Relaxed structures from a DFT study of I on S's site in free-standing monolayer 1T-HfS2

They can include metastable forms and reference structures, such as a clean host or a free molecule. Learned potentials proposed many of the starting structures, and made any amorphous part.

A slab (Hf36IS71, charge +2, net moment 1 μB), relaxed in r2SCAN+rVV10:
108
Lattice="21.7999 0 0 -10.8999 18.8793 0 0 0 19" pbc="T T F"
S 5.438 1.054 7.804
S 9.081 1.052 7.773
S 12.719 1.052 7.772
S 16.363 1.054 7.801
S 3.666 4.213 7.798
S 7.27 4.198 7.79
S 10.9 4.2 7.776
S 14.531 4.199 7.788
S 18.135 4.214 7.796
S -1.815 7.329 7.801
S 1.816 7.329 7.801
S 5.455 7.343 7.789
S 9.084 7.343 7.784
S 12.715 7.343 7.783
S 16.346 7.343 7.788
S -3.635 10.485 7.772
S 0 10.484 7.767
S 3.636 10.484 7.773
S 7.271 10.486 7.776
S 10.9 10.488 7.784
S 14.529 10.487 7.776
S -5.454 13.636 7.774
S -1.817 13.635 7.762
S 1.818 13.635 7.761
S 5.455 13.635 7.773
S 9.085 13.631 7.79
S 12.715 13.632 7.791
S 10.901 16.742 7.798
S -7.277 16.789 7.805
S -3.637 16.784 7.77
S 0 16.782 7.762
S 3.638 16.783 7.768
S 7.278 16.789 7.802
S 1.771 1.076 7.896
S 20.031 1.077 7.894
S 0 4.14 7.895
Hf 9.097 3.148 9.215
Hf 12.701 3.147 9.214
Hf 1.946 3.223 9.212
Hf 19.851 3.223 9.212
Hf 7.282 6.301 9.233
Hf 10.9 6.297 9.223
Hf 14.518 6.302 9.231
Hf 9.087 9.437 9.224
Hf 12.713 9.438 9.223
Hf -5.458 9.452 9.214
Hf -1.815 9.453 9.208
Hf 1.815 9.453 9.207
Hf 5.459 9.453 9.215
Hf -7.26 12.573 9.215
Hf -3.629 12.588 9.201
Hf 0 12.591 9.2
Hf 3.629 12.589 9.201
Hf 7.261 12.573 9.215
Hf 10.9 12.57 9.234
Hf -5.437 15.727 9.21
Hf -1.812 15.73 9.201
Hf 1.813 15.73 9.2
Hf 5.438 15.728 9.208
Hf 10.901 18.729 9.208
Hf -3.621 18.87 9.21
Hf 0.001 18.874 9.201
Hf 3.623 18.871 9.207
Hf 5.506 3.143 9.257
Hf 16.291 3.146 9.254
Hf -3.661 6.344 9.255
Hf 0.001 6.314 9.254
Hf 3.662 6.344 9.256
Hf -9.053 15.685 9.258
Hf 9.054 15.685 9.257
Hf -7.248 18.868 9.259
Hf 7.249 18.869 9.254
S -1.814 11.543 10.643
S 1.814 11.544 10.643
S -3.625 14.682 10.644
S 0.001 14.684 10.64
S 3.627 14.683 10.643
S -1.811 17.825 10.644
S 1.813 17.825 10.643
S 3.668 2.108 10.686
S 7.29 2.086 10.67
S 10.901 2.09 10.651
S 14.51 2.086 10.668
S 18.132 2.107 10.683
S 9.09 5.241 10.661
S 12.71 5.241 10.66
S -1.842 5.27 10.684
S 1.841 5.27 10.684
S 5.466 5.254 10.674
S 16.334 5.254 10.673
S -3.635 8.417 10.668
S 0 8.409 10.665
S 3.635 8.416 10.669
S 7.267 8.398 10.661
S 10.9 8.391 10.661
S 14.533 8.398 10.66
S -5.443 11.541 10.651
S 5.443 11.541 10.652
S 9.077 11.533 10.661
S 12.723 11.533 10.661
S -7.245 14.669 10.67
S 7.245 14.669 10.67
S 10.9 14.666 10.676
S -9.075 17.797 10.686
S -5.433 17.821 10.668
S 5.435 17.822 10.665
S 9.074 17.797 10.684
I 0.001 2.098 11.239

A slab (Hf36IS71, charge +1), relaxed in r2SCAN+rVV10:
108
Lattice="21.7999 0 0 -10.8999 18.8793 0 0 0 19" pbc="T T F"
S 5.439 1.057 7.805
S 9.081 1.055 7.778
S 12.72 1.055 7.779
S 16.362 1.057 7.806
S 3.668 4.215 7.804
S 7.27 4.199 7.799
S 10.901 4.201 7.786
S 14.532 4.198 7.799
S 18.133 4.215 7.805
S -1.817 7.326 7.808
S 1.817 7.326 7.808
S 5.454 7.34 7.798
S 9.085 7.341 7.794
S 12.716 7.34 7.794
S 16.347 7.34 7.798
S -3.635 10.482 7.776
S 0 10.481 7.77
S 3.636 10.482 7.776
S 7.272 10.484 7.781
S 10.9 10.485 7.789
S 14.529 10.483 7.78
S -5.455 13.634 7.772
S -1.817 13.634 7.76
S 1.818 13.634 7.76
S 5.456 13.635 7.773
S 9.085 13.631 7.79
S 12.715 13.631 7.789
S 10.9 16.743 7.797
S -7.278 16.789 7.801
S -3.637 16.785 7.767
S 0.001 16.783 7.762
S 3.638 16.785 7.768
S 7.279 16.789 7.801
S 1.769 1.078 7.897
S 20.032 1.078 7.898
S 0 4.139 7.901
Hf 9.098 3.147 9.223
Hf 12.701 3.147 9.224
Hf 1.949 3.225 9.214
Hf 19.85 3.224 9.215
Hf 7.282 6.3 9.242
Hf 10.901 6.297 9.234
Hf 14.519 6.301 9.242
Hf 9.087 9.437 9.231
Hf 12.713 9.437 9.23
Hf -5.458 9.452 9.219
Hf -1.814 9.453 9.21
Hf 1.814 9.453 9.21
Hf 5.459 9.453 9.22
Hf -7.259 12.573 9.214
Hf -3.628 12.589 9.2
Hf 0 12.591 9.198
Hf 3.629 12.589 9.2
Hf 7.261 12.573 9.215
Hf 10.9 12.569 9.233
Hf -5.437 15.728 9.205
Hf -1.812 15.729 9.198
Hf 1.813 15.73 9.198
Hf 5.438 15.728 9.206
Hf 10.901 18.726 9.209
Hf -3.622 18.87 9.209
Hf 0 18.874 9.204
Hf 3.623 18.87 9.21
Hf 5.507 3.143 9.264
Hf 16.291 3.144 9.266
Hf -3.66 6.345 9.266
Hf 0.001 6.314 9.259
Hf 3.663 6.345 9.266
Hf -9.052 15.683 9.257
Hf 9.053 15.684 9.257
Hf -7.249 18.868 9.254
Hf 7.249 18.869 9.255
S -1.813 11.545 10.641
S 1.814 11.545 10.642
S -3.626 14.683 10.639
S 0 14.683 10.636
S 3.627 14.683 10.64
S -1.813 17.823 10.642
S 1.813 17.823 10.643
S 3.667 2.104 10.687
S 7.29 2.083 10.674
S 10.9 2.087 10.657
S 14.51 2.083 10.675
S 18.134 2.104 10.688
S 9.09 5.24 10.67
S 12.711 5.24 10.67
S -1.84 5.268 10.689
S 1.84 5.268 10.689
S 5.465 5.252 10.682
S 16.335 5.252 10.682
S -3.634 8.419 10.674
S 0 8.408 10.668
S 3.634 8.418 10.674
S 7.266 8.399 10.667
S 10.901 8.392 10.669
S 14.534 8.4 10.666
S -5.442 11.543 10.651
S 5.443 11.543 10.652
S 9.077 11.536 10.662
S 12.724 11.536 10.661
S -7.244 14.67 10.667
S 7.245 14.67 10.668
S 10.901 14.666 10.673
S -9.073 17.795 10.682
S -5.436 17.82 10.663
S 5.436 17.82 10.665
S 9.075 17.795 10.683
I 0.001 2.095 11.24

A slab (Hf36IS71, net moment 1 μB), relaxed in r2SCAN+rVV10:
108
Lattice="21.7999 0 0 -10.8999 18.8793 0 0 0 19" pbc="T T F"
S 9.079 1.05 7.778
S 12.717 1.049 7.77
S 5.44 1.053 7.81
S 16.362 1.051 7.794
S 3.665 4.212 7.789
S 7.268 4.198 7.791
S 10.897 4.198 7.763
S 14.53 4.199 7.776
S 18.139 4.212 7.773
S -1.813 7.332 7.793
S 1.818 7.331 7.799
S 5.454 7.342 7.788
S 9.082 7.343 7.778
S 12.714 7.344 7.772
S 16.346 7.345 7.776
S -3.633 10.49 7.77
S 0.002 10.486 7.763
S 3.635 10.486 7.773
S 7.27 10.488 7.767
S 10.899 10.491 7.779
S 14.53 10.491 7.764
S -5.453 13.64 7.779
S -1.817 13.638 7.768
S 1.817 13.636 7.766
S 5.454 13.636 7.775
S 9.086 13.632 7.79
S 12.715 13.634 7.792
S 10.903 16.746 7.79
S -7.275 16.79 7.81
S -3.638 16.785 7.774
S -0.001 16.781 7.768
S 3.637 16.782 7.764
S 7.279 16.786 7.801
S 1.775 1.074 7.906
S 20.032 1.073 7.897
S 0.004 4.143 7.896
Hf 9.098 3.148 9.215
Hf 12.702 3.148 9.206
Hf 16.294 3.146 9.243
Hf 1.953 3.226 9.22
Hf 19.847 3.226 9.208
Hf -3.66 6.343 9.243
Hf 0 6.311 9.247
Hf 7.281 6.301 9.229
Hf 10.901 6.298 9.213
Hf 14.52 6.301 9.216
Hf 9.088 9.438 9.218
Hf 12.713 9.438 9.214
Hf -5.458 9.452 9.205
Hf -1.815 9.451 9.205
Hf 1.815 9.451 9.209
Hf 5.459 9.452 9.213
Hf -7.26 12.574 9.216
Hf -3.63 12.589 9.206
Hf 0.001 12.59 9.204
Hf 3.63 12.589 9.204
Hf 7.261 12.573 9.215
Hf 10.901 12.571 9.231
Hf -5.439 15.73 9.22
Hf -1.813 15.731 9.21
Hf 1.814 15.732 9.205
Hf 5.44 15.729 9.21
Hf 10.901 18.722 9.219
Hf -3.624 18.873 9.219
Hf 0.001 18.875 9.205
Hf 3.626 18.873 9.205
Hf 7.253 18.871 9.248
Hf 5.506 3.145 9.262
Hf 3.661 6.343 9.257
Hf -9.053 15.685 9.263
Hf 9.055 15.684 9.259
Hf -7.251 18.871 9.263
S 10.904 2.092 10.649
S 12.713 5.242 10.648
S 14.534 8.396 10.648
S -5.443 11.538 10.649
S -1.815 11.542 10.644
S 1.815 11.543 10.645
S 0.002 14.683 10.649
S 3.628 14.683 10.645
S 1.815 17.828 10.644
S 3.67 2.108 10.693
S 7.292 2.091 10.682
S 14.513 2.091 10.667
S 18.129 2.109 10.677
S 9.093 5.243 10.656
S -1.845 5.273 10.676
S 1.84 5.275 10.686
S 5.469 5.258 10.677
S 16.332 5.255 10.66
S -3.637 8.413 10.667
S -0.001 8.407 10.662
S 3.636 8.416 10.676
S 7.269 8.399 10.657
S 10.902 8.39 10.66
S 5.443 11.541 10.651
S 9.078 11.532 10.658
S 12.723 11.53 10.658
S -7.247 14.667 10.684
S -3.626 14.68 10.651
S 7.247 14.67 10.678
S 10.899 14.662 10.678
S -9.073 17.795 10.693
S -5.435 17.823 10.676
S -1.809 17.827 10.651
S 5.437 17.825 10.663
S 9.071 17.796 10.687
I -0.003 2.1 11.237

A slab (Hf36IS71, charge +1), relaxed in HSE06:
108
Lattice="21.8967 0 0 -10.9484 18.9631 0 0 0 19" pbc="T T F"
S 5.464 1.06 7.806
S 9.121 1.057 7.78
S 12.775 1.057 7.78
S 16.433 1.06 7.806
S 3.686 4.235 7.801
S 7.302 4.217 7.798
S 10.948 4.219 7.785
S 14.595 4.217 7.797
S 18.211 4.234 7.8
S -1.825 7.361 7.808
S 1.826 7.361 7.808
S 5.479 7.375 7.798
S 9.125 7.375 7.795
S 12.772 7.375 7.796
S 16.418 7.375 7.798
S -3.652 10.53 7.782
S 0 10.53 7.776
S 3.652 10.53 7.782
S 7.304 10.532 7.786
S 10.948 10.533 7.796
S 14.593 10.532 7.787
S -5.479 13.695 7.782
S -1.825 13.694 7.77
S 1.825 13.694 7.77
S 5.479 13.695 7.782
S 9.126 13.691 7.799
S 12.771 13.691 7.799
S 10.948 16.814 7.802
S -7.31 16.861 7.807
S -3.654 16.857 7.775
S 0 16.856 7.769
S 3.653 16.857 7.775
S 7.311 16.861 7.807
S 1.775 1.082 7.898
S 20.122 1.081 7.897
S 0 4.156 7.898
Hf 1.961 3.24 9.208
Hf 9.139 3.161 9.219
Hf 12.756 3.161 9.219
Hf 19.934 3.239 9.207
Hf 7.314 6.329 9.238
Hf 10.949 6.325 9.23
Hf 14.583 6.329 9.239
Hf -5.483 9.495 9.22
Hf -1.822 9.494 9.211
Hf 1.822 9.494 9.211
Hf 5.483 9.495 9.22
Hf 9.127 9.479 9.231
Hf 12.769 9.479 9.231
Hf -7.292 12.628 9.221
Hf -3.645 12.644 9.205
Hf 0 12.647 9.204
Hf 3.645 12.644 9.205
Hf 7.292 12.628 9.22
Hf 10.948 12.625 9.24
Hf -5.461 15.798 9.211
Hf -1.82 15.799 9.203
Hf 1.82 15.799 9.203
Hf 5.461 15.798 9.21
Hf 10.948 18.807 9.208
Hf -7.282 18.953 9.25
Hf -3.639 18.953 9.21
Hf 0 18.957 9.204
Hf 3.639 18.953 9.21
Hf 7.282 18.953 9.249
Hf 5.534 3.157 9.259
Hf 16.361 3.158 9.259
Hf 0.001 6.339 9.251
Hf -3.678 6.374 9.26
Hf 3.679 6.374 9.26
Hf -9.092 15.752 9.26
Hf 9.092 15.752 9.26
S -1.822 11.593 10.642
S 1.822 11.593 10.642
S -3.643 14.748 10.641
S 0 14.749 10.638
S 3.643 14.748 10.641
S -1.821 17.904 10.641
S 1.821 17.904 10.641
S 3.681 2.116 10.678
S 7.321 2.094 10.668
S 10.948 2.098 10.651
S 14.575 2.094 10.667
S 18.215 2.116 10.677
S -1.849 5.289 10.678
S 1.849 5.289 10.679
S 5.489 5.275 10.673
S 9.13 5.262 10.661
S 12.767 5.262 10.661
S 16.408 5.275 10.673
S 0 8.441 10.661
S 7.298 8.435 10.662
S 10.948 8.427 10.665
S 14.599 8.435 10.662
S -3.65 8.452 10.669
S 3.65 8.453 10.669
S -5.467 11.592 10.652
S 5.467 11.592 10.652
S 9.117 11.585 10.663
S 12.78 11.585 10.663
S -7.277 14.736 10.669
S 7.277 14.736 10.669
S 10.948 14.733 10.674
S -9.115 17.878 10.678
S -5.462 17.903 10.661
S 5.462 17.902 10.66
S 9.115 17.878 10.678
I 0 2.106 11.231

A slab (Hf36IS71, net moment 1 μB), relaxed in HSE06:
108
Lattice="21.8967 0 0 -10.9484 18.9631 0 0 0 19" pbc="T T F"
S 5.464 1.059 7.8
S 9.122 1.056 7.778
S 12.775 1.056 7.781
S 16.432 1.06 7.806
S 3.68 4.233 7.783
S 7.302 4.218 7.79
S 10.949 4.217 7.772
S 14.595 4.219 7.795
S 18.215 4.233 7.788
S -1.825 7.363 7.808
S 1.823 7.363 7.806
S 5.478 7.375 7.791
S 9.124 7.375 7.784
S 12.773 7.375 7.786
S 16.418 7.375 7.796
S -3.65 10.532 7.782
S -0.001 10.53 7.774
S 3.649 10.532 7.781
S 7.301 10.533 7.771
S 10.948 10.534 7.784
S 14.595 10.533 7.773
S -5.477 13.696 7.778
S -1.825 13.695 7.773
S 1.824 13.696 7.773
S 5.476 13.697 7.779
S 9.125 13.691 7.789
S 12.771 13.691 7.789
S 10.948 16.82 7.781
S -7.308 16.862 7.8
S -3.653 16.858 7.769
S 0 16.856 7.772
S 3.653 16.859 7.772
S 7.307 16.863 7.803
S 1.779 1.081 7.897
S 20.116 1.081 7.901
S -0.001 4.162 7.903
Hf 1.964 3.242 9.212
Hf 9.137 3.162 9.214
Hf 12.758 3.162 9.217
Hf 19.931 3.241 9.217
Hf 7.312 6.329 9.228
Hf 10.948 6.326 9.221
Hf 14.584 6.329 9.233
Hf -5.483 9.494 9.217
Hf -1.824 9.491 9.216
Hf 1.823 9.491 9.215
Hf 5.482 9.493 9.215
Hf 9.127 9.479 9.219
Hf 12.768 9.48 9.221
Hf -7.293 12.63 9.213
Hf -3.647 12.644 9.207
Hf 0 12.645 9.209
Hf 3.646 12.644 9.207
Hf 7.293 12.63 9.213
Hf 10.948 12.627 9.227
Hf -9.096 15.755 9.25
Hf -5.466 15.8 9.209
Hf -1.823 15.801 9.207
Hf 1.822 15.801 9.208
Hf 5.465 15.8 9.213
Hf 10.948 18.804 9.21
Hf -7.286 18.956 9.245
Hf -3.642 18.957 9.209
Hf 0 18.96 9.206
Hf 3.642 18.957 9.214
Hf 5.53 3.16 9.252
Hf 16.365 3.16 9.258
Hf 0 6.337 9.253
Hf -3.677 6.371 9.259
Hf 3.677 6.37 9.254
Hf 9.095 15.755 9.251
Hf 7.285 18.956 9.25
S 10.947 2.1 10.649
S -5.469 11.593 10.649
S -1.824 11.594 10.646
S 1.823 11.594 10.645
S 5.468 11.592 10.648
S -3.645 14.749 10.643
S -0.001 14.75 10.646
S 3.644 14.748 10.644
S -1.822 17.907 10.643
S 1.82 17.906 10.645
S 3.685 2.116 10.677
S 7.32 2.098 10.671
S 14.575 2.098 10.676
S 18.212 2.116 10.682
S -1.851 5.293 10.684
S 1.851 5.293 10.681
S 5.492 5.277 10.668
S 9.129 5.265 10.654
S 12.765 5.265 10.657
S 16.404 5.278 10.674
S 0 8.441 10.666
S 7.3 8.435 10.654
S 10.948 8.428 10.662
S 14.596 8.436 10.657
S -3.653 8.452 10.678
S 3.653 8.451 10.674
S 9.118 11.585 10.653
S 12.778 11.585 10.654
S -7.281 14.736 10.67
S 7.281 14.735 10.672
S 10.948 14.73 10.667
S -9.114 17.875 10.675
S -5.464 17.904 10.659
S 5.463 17.903 10.664
S 9.115 17.874 10.678
I 0.002 2.105 11.231

A slab (Hf36IS71, charge -1), relaxed in r2SCAN+rVV10:
108
Lattice="21.7999 0 0 -10.8999 18.8793 0 0 0 19" pbc="T T F"
S 9.08 1.049 7.776
S 12.719 1.048 7.773
S 5.438 1.053 7.809
S 16.363 1.052 7.801
S 3.659 4.21 7.778
S 7.267 4.199 7.786
S 10.899 4.197 7.753
S 14.533 4.199 7.779
S 18.143 4.211 7.772
S -1.811 7.332 7.803
S 1.815 7.331 7.805
S 5.453 7.342 7.786
S 9.082 7.343 7.771
S 12.718 7.344 7.769
S 16.348 7.344 7.78
S -3.63 10.489 7.775
S 0.002 10.485 7.765
S 3.633 10.487 7.777
S 7.267 10.49 7.758
S 10.9 10.492 7.773
S 14.534 10.491 7.757
S -5.451 13.639 7.779
S -1.816 13.636 7.772
S 1.818 13.635 7.772
S 5.453 13.638 7.778
S 9.087 13.634 7.789
S 12.715 13.635 7.79
S -7.275 16.792 7.811
S -3.638 16.785 7.769
S 0 16.781 7.771
S 3.639 16.784 7.766
S 7.277 16.79 7.807
S 10.902 16.753 7.782
S 1.777 1.073 7.913
S 20.028 1.073 7.909
S 0.002 4.148 7.909
Hf 9.095 3.149 9.211
Hf 12.703 3.149 9.207
Hf 1.956 3.227 9.23
Hf 19.845 3.228 9.224
Hf 7.28 6.301 9.223
Hf 10.901 6.298 9.208
Hf 14.522 6.301 9.216
Hf -1.814 9.448 9.216
Hf 1.817 9.447 9.217
Hf 5.458 9.45 9.213
Hf 9.088 9.438 9.212
Hf 12.713 9.438 9.21
Hf -5.457 9.452 9.21
Hf -7.26 12.576 9.215
Hf -3.63 12.589 9.21
Hf 0.001 12.588 9.212
Hf 3.631 12.589 9.211
Hf 7.262 12.574 9.215
Hf 10.901 12.573 9.226
Hf -5.442 15.731 9.222
Hf -1.815 15.733 9.213
Hf 1.815 15.733 9.211
Hf 5.444 15.73 9.218
Hf 10.901 18.719 9.231
Hf -3.627 18.876 9.219
Hf 0 18.877 9.207
Hf 3.628 18.876 9.214
Hf 5.503 3.148 9.259
Hf 16.297 3.148 9.251
Hf -3.659 6.341 9.252
Hf 0.001 6.308 9.26
Hf 3.661 6.339 9.258
Hf -9.055 15.688 9.263
Hf 9.058 15.687 9.261
Hf -7.253 18.873 9.266
Hf 7.255 18.873 9.259
S 10.901 2.093 10.648
S 12.711 5.244 10.649
S 1.812 17.829 10.65
S 3.675 2.109 10.698
S 7.291 2.093 10.688
S 14.511 2.093 10.68
S 18.126 2.109 10.69
S 9.092 5.244 10.652
S -1.846 5.276 10.691
S 1.845 5.277 10.695
S 5.474 5.259 10.677
S 16.328 5.258 10.669
S -3.639 8.414 10.683
S 0 8.407 10.674
S 3.64 8.414 10.688
S 7.27 8.398 10.654
S 10.902 8.39 10.662
S 14.532 8.397 10.65
S -5.443 11.54 10.652
S -1.816 11.544 10.652
S 1.817 11.544 10.652
S 5.445 11.541 10.653
S 9.08 11.531 10.656
S 12.722 11.531 10.655
S -7.248 14.667 10.691
S -3.626 14.681 10.654
S 0.001 14.685 10.659
S 3.628 14.682 10.652
S 7.25 14.668 10.689
S 10.9 14.659 10.68
S -9.07 17.792 10.7
S -5.434 17.824 10.68
S -1.809 17.829 10.652
S 5.437 17.825 10.673
S 9.07 17.793 10.696
I 0 2.1 11.247

A slab (Hf36IS71, charge -2, net moment 1 μB), relaxed in r2SCAN+rVV10:
108
Lattice="21.7999 0 0 -10.8999 18.8793 0 0 0 19" pbc="T T F"
S 9.08 1.048 7.783
S 12.717 1.048 7.772
S 5.441 1.051 7.802
S 16.36 1.051 7.798
S 3.661 4.209 7.774
S 7.269 4.199 7.788
S 10.897 4.196 7.76
S 14.53 4.2 7.779
S 18.14 4.21 7.766
S -1.812 7.334 7.798
S 1.816 7.332 7.796
S 5.456 7.342 7.787
S 9.082 7.342 7.771
S 12.716 7.344 7.773
S 16.346 7.344 7.774
S -3.631 10.489 7.778
S 0.001 10.486 7.771
S 3.634 10.487 7.779
S 7.267 10.487 7.762
S 10.9 10.49 7.776
S 14.532 10.49 7.762
S -5.45 13.639 7.783
S -1.816 13.636 7.774
S 1.816 13.635 7.777
S 5.451 13.636 7.774
S 9.087 13.63 7.788
S 12.716 13.632 7.784
S 10.901 16.749 7.776
S -7.272 16.788 7.808
S -3.637 16.783 7.777
S -0.001 16.78 7.778
S 3.635 16.782 7.77
S 7.276 16.787 7.802
S 1.779 1.073 7.906
S 20.027 1.071 7.894
S 0.004 4.147 7.9
Hf 9.096 3.148 9.219
Hf 12.704 3.149 9.213
Hf 16.299 3.149 9.247
Hf 1.959 3.227 9.225
Hf 19.846 3.23 9.216
Hf -3.658 6.341 9.248
Hf 7.28 6.3 9.228
Hf 10.901 6.298 9.216
Hf 14.523 6.302 9.219
Hf -1.814 9.448 9.219
Hf 1.817 9.446 9.221
Hf 5.458 9.45 9.218
Hf 9.088 9.438 9.218
Hf 12.715 9.438 9.216
Hf -5.455 9.452 9.214
Hf -7.258 12.576 9.22
Hf -3.629 12.589 9.218
Hf 0.001 12.588 9.22
Hf 3.631 12.587 9.217
Hf 7.263 12.574 9.218
Hf 10.903 12.573 9.229
Hf -5.441 15.731 9.228
Hf -1.815 15.732 9.223
Hf 1.816 15.732 9.219
Hf 5.444 15.729 9.22
Hf 10.904 18.718 9.224
Hf -3.627 18.876 9.227
Hf 0 18.876 9.217
Hf 3.628 18.876 9.217
Hf 5.503 3.147 9.259
Hf 0.001 6.308 9.254
Hf 3.661 6.338 9.256
Hf -9.053 15.688 9.26
Hf 9.06 15.687 9.257
Hf -7.252 18.872 9.263
Hf 7.257 18.874 9.253
S 3.674 2.11 10.697
S 7.291 2.095 10.694
S 10.903 2.095 10.659
S 14.516 2.094 10.682
S 18.129 2.11 10.687
S 9.094 5.244 10.661
S 12.714 5.244 10.661
S -1.843 5.274 10.692
S 1.846 5.275 10.692
S 5.473 5.258 10.686
S 16.333 5.256 10.67
S -3.636 8.411 10.684
S 0.002 8.404 10.677
S 3.642 8.412 10.69
S 7.271 8.398 10.662
S 10.903 8.391 10.669
S 14.534 8.397 10.657
S -5.442 11.539 10.666
S -1.813 11.541 10.661
S 1.82 11.542 10.666
S 5.448 11.54 10.659
S 9.081 11.533 10.667
S 12.724 11.532 10.662
S -7.248 14.669 10.694
S -3.626 14.682 10.666
S 0.004 14.685 10.669
S 3.632 14.683 10.66
S 7.253 14.67 10.689
S 10.901 14.662 10.681
S -9.071 17.794 10.703
S -5.436 17.825 10.685
S -1.809 17.83 10.669
S 1.817 17.829 10.659
S 5.442 17.827 10.679
S 9.074 17.794 10.692
I -0.001 2.099 11.24

A slab (Hf36IS71, charge +1), relaxed in rev-vdW-DF2:
108
Lattice="21.7761 0 0 -10.888 18.8586 0 0 0 19" pbc="T T F"
S -1.815 13.619 7.747
S 1.815 13.619 7.748
S 0 16.765 7.749
S 5.432 1.056 7.792
S 9.071 1.053 7.765
S 12.706 1.054 7.766
S 16.344 1.056 7.793
S 3.663 4.21 7.792
S 7.261 4.194 7.786
S 10.888 4.196 7.774
S 14.515 4.194 7.786
S 18.113 4.21 7.792
S -1.815 7.318 7.795
S 1.815 7.318 7.795
S 5.448 7.332 7.785
S 9.074 7.332 7.782
S 12.702 7.332 7.781
S 16.328 7.332 7.785
S -3.631 10.47 7.763
S 0 10.47 7.757
S 3.632 10.47 7.763
S 7.263 10.472 7.768
S 10.888 10.473 7.777
S 14.513 10.472 7.767
S -5.449 13.619 7.759
S 5.449 13.62 7.76
S 9.075 13.616 7.777
S 12.701 13.616 7.777
S 10.888 16.724 7.784
S -7.27 16.771 7.788
S -3.633 16.767 7.754
S 3.634 16.767 7.755
S 7.27 16.771 7.789
S 1.766 1.076 7.884
S 20.009 1.077 7.885
S 0 4.135 7.888
Hf 9.088 3.144 9.223
Hf 12.687 3.144 9.224
Hf 1.947 3.221 9.214
Hf 19.828 3.22 9.215
Hf 7.274 6.293 9.242
Hf 10.888 6.29 9.234
Hf 14.503 6.294 9.242
Hf -5.453 9.442 9.219
Hf -1.813 9.442 9.21
Hf 1.812 9.442 9.21
Hf 5.453 9.442 9.22
Hf 9.077 9.426 9.231
Hf 12.699 9.427 9.23
Hf -7.252 12.559 9.214
Hf -3.625 12.575 9.2
Hf 0 12.577 9.198
Hf 3.625 12.575 9.2
Hf 7.252 12.559 9.215
Hf 10.888 12.555 9.233
Hf -5.431 15.711 9.205
Hf -1.81 15.712 9.198
Hf 1.81 15.712 9.198
Hf 5.431 15.71 9.206
Hf 10.888 18.705 9.209
Hf -3.619 18.849 9.209
Hf 3.619 18.849 9.21
Hf 0 18.853 9.204
Hf 5.501 3.139 9.264
Hf 16.273 3.14 9.266
Hf -3.656 6.338 9.266
Hf 0.001 6.307 9.259
Hf 3.658 6.338 9.266
Hf -9.042 15.665 9.257
Hf 9.043 15.666 9.257
Hf -7.241 18.847 9.253
Hf 7.241 18.848 9.255
S 0 14.667 10.649
S 3.663 2.101 10.699
S 7.281 2.08 10.687
S 10.888 2.084 10.67
S 14.494 2.08 10.688
S 18.114 2.102 10.7
S 5.459 5.246 10.694
S 9.079 5.234 10.682
S 12.697 5.234 10.682
S 16.317 5.247 10.695
S -1.839 5.262 10.702
S 1.838 5.262 10.702
S -3.63 8.409 10.687
S 0 8.399 10.681
S 3.63 8.409 10.687
S 7.258 8.39 10.68
S 10.888 8.383 10.682
S 14.518 8.39 10.679
S -5.437 11.53 10.664
S -1.812 11.532 10.654
S 1.812 11.532 10.654
S 5.436 11.53 10.665
S 9.067 11.523 10.675
S 12.71 11.523 10.674
S -7.236 14.654 10.68
S -3.623 14.667 10.652
S 3.623 14.667 10.653
S 7.236 14.654 10.681
S 10.888 14.65 10.685
S -9.064 17.776 10.695
S -5.43 17.801 10.676
S -1.811 17.803 10.655
S 1.81 17.803 10.656
S 5.43 17.8 10.677
S 9.064 17.776 10.695
I 0.001 2.092 11.253
